Relaxed structures: Fm-3m Pt(100) on P4/nmm PrOBr(001)

2 cells of Pt(100) on 1 of PrOBr(001), with [010] along [100]; the film is strained by +4.2% and +4.2% in the plane and −7.3% along its normal. The learned potential PET-MAD placed the film on the substrate, for up to three pairs of terminations. DFT then relaxed up to 6 Å on each side of the interface, with the rest of the substrate held and the rest of the film rigid, and the same atoms of each slab alone.

The interface (Br6O6Pr6Pt12), relaxed in r2SCAN+rVV10:
30
Lattice="4.1023 0 0 0 4.1023 0 0 0 44.8" pbc="T T F"
Br 2.051 0.002 6.578
Pr 0.004 2.05 8.181
O 0.007 0.002 9.396
O 2.056 2.052 9.395
Pr 2.051 0.002 10.614
Br 0 2.051 12.123
Br 2.051 0 14.136
Pr 0 2.051 15.627
O 0 0 16.813
O 2.051 2.051 16.813
Pr 2.051 0 17.998
Br 0 2.051 19.49
Br 2.051 0 21.503
Pr 4.101 2.054 23.004
O 0.002 0.005 24.201
O 2.048 2.052 24.201
Pr 2.056 4.1 25.398
Br 0.003 2.052 26.8
Pt 3.238 2.927 29.046
Pt 1.304 0.756 29.113
Pt 3.316 0.784 30.901
Pt 1.277 2.847 30.901
Pt 1.268 0.792 32.694
Pt 3.328 2.834 32.713
Pt 3.322 0.788 34.509
Pt 1.271 2.84 34.509
Pt 1.274 0.789 36.334
Pt 3.325 2.84 36.334
Pt 3.326 0.79 38.109
Pt 1.275 2.841 38.109

The strained slab of Fm-3m Pt(100) alone (Pt12), relaxed in r2SCAN+rVV10:
12
Lattice="4.1023 0 0 0 4.1023 0 0 0 22.4" pbc="T T F"
Pt 1.253 0.808 6.758
Pt 3.304 2.86 6.758
Pt 3.304 0.808 8.52
Pt 1.253 2.86 8.52
Pt 1.253 0.808 10.312
Pt 3.304 2.859 10.312
Pt 3.304 0.808 12.116
Pt 1.253 2.859 12.116
Pt 1.255 0.808 13.941
Pt 3.307 2.86 13.941
Pt 3.307 0.81 15.716
Pt 1.256 2.861 15.716
